Relaxed point defects in Ba5LaZn2Ta4O18 (P3)

Each is one defect in a periodic cell, named by the atoms that it adds and removes. Nearby atoms may have rearranged, and its site needn't be the most stable one. Unless it was free, the lattice is the bulk crystal's, which may come from another functional.

One O vacancy (Ba15La3O53Ta12Zn6, net moment 1.9 μB), relaxed in r2SCAN:
89
Lattice="-8.6704 -5.0058 0 8.6704 -5.0058 0 0 0 14.1024" pbc="T T T"
O -1.465 -7.46 0.008
O 4.316 -7.455 0.009
O -5.748 -5.004 0.036
O 0.04 -4.996 0.027
Ba 2.881 -4.995 -0.001
O 5.827 -4.986 0.03
O -1.472 -2.523 0.045
O 1.424 -2.473 0.027
Ba -2.913 -4.991 0.093
O 4.314 -2.52 0.065
Ta -0.025 -6.661 1.229
Ta 5.756 -6.65 1.247
Ta 2.854 -1.658 1.264
O -0.098 -8.274 2.322
Ba 2.807 -8.309 2.326
O -7.169 -5.805 2.34
O -1.295 -5.829 2.34
O 4.44 -5.732 2.33
Ba -2.894 -8.253 2.402
O 1.421 -5.984 2.363
O -4.436 -5.942 2.437
Ba -0.09 -3.369 2.408
O -3.056 -3.212 2.379
O 2.751 -3.239 2.404
O -1.502 -0.964 2.401
Zn -0.005 -10.007 3.51
Zn 2.875 -5.017 3.505
Zn -3.559 -4.68 3.962
La 0.051 -6.738 4.613
La 5.698 -6.639 4.612
La 2.797 -1.764 4.646
O 1.318 -8.838 4.674
O 3.254 -6.663 4.719
O 1.202 -4.431 4.714
O 7.053 -4.365 4.724
O 4.256 -3.842 4.737
O -2.516 -6.726 4.801
O -1.56 -3.724 4.768
O 0.371 -1.732 4.761
Ta -5.637 -3.447 5.687
Ta -2.855 -8.326 5.821
Ta -0.011 -3.359 5.834
O 1.449 -7.404 6.938
O -5.82 -5.149 6.877
O 5.717 -5.093 6.923
O 1.601 -2.649 6.941
O -1.364 -7.642 7.028
O -4.225 -7.479 7.036
Ba 2.921 -5.081 7.017
Ba -8.609 -4.993 7.023
O -0.117 -5.049 6.956
O -4.141 -2.617 6.951
Ba -2.838 -5.035 7.12
O -1.27 -2.407 7.085
Ta 0.062 -6.713 8.242
Ta -2.859 -1.684 8.249
Ta 2.916 -1.694 8.238
O 0.111 -8.303 9.322
O -1.384 -5.935 9.313
O 4.379 -5.919 9.288
O -4.399 -5.811 9.288
O 1.408 -5.818 9.286
O 7.159 -5.791 9.319
O -2.808 -3.287 9.326
O 2.962 -3.295 9.324
O 1.473 -0.929 9.265
Ba -2.866 -8.355 9.447
Ba -5.746 -3.35 9.39
Ba 0.026 -3.356 9.453
Zn -2.87 -5.014 10.591
Zn 2.907 -5.007 10.554
Zn 0.008 -0.011 10.554
Ba -5.777 -6.673 11.701
Ba 0.003 -6.674 11.694
Ba -2.887 -1.669 11.702
O -1.483 -9.111 11.829
O -2.939 -6.722 11.825
O 2.869 -6.735 11.786
O -7.155 -4.191 11.805
O -1.391 -4.171 11.841
O 4.384 -4.169 11.842
O -4.359 -4.128 11.823
O 1.405 -4.121 11.829
O -0.033 -1.719 11.824
Ta -2.895 -8.333 12.882
Ta 2.888 -8.341 12.852
Ta -0.005 -3.335 12.883
O 1.433 -7.533 14.081
Ba 8.66 -5 14.098
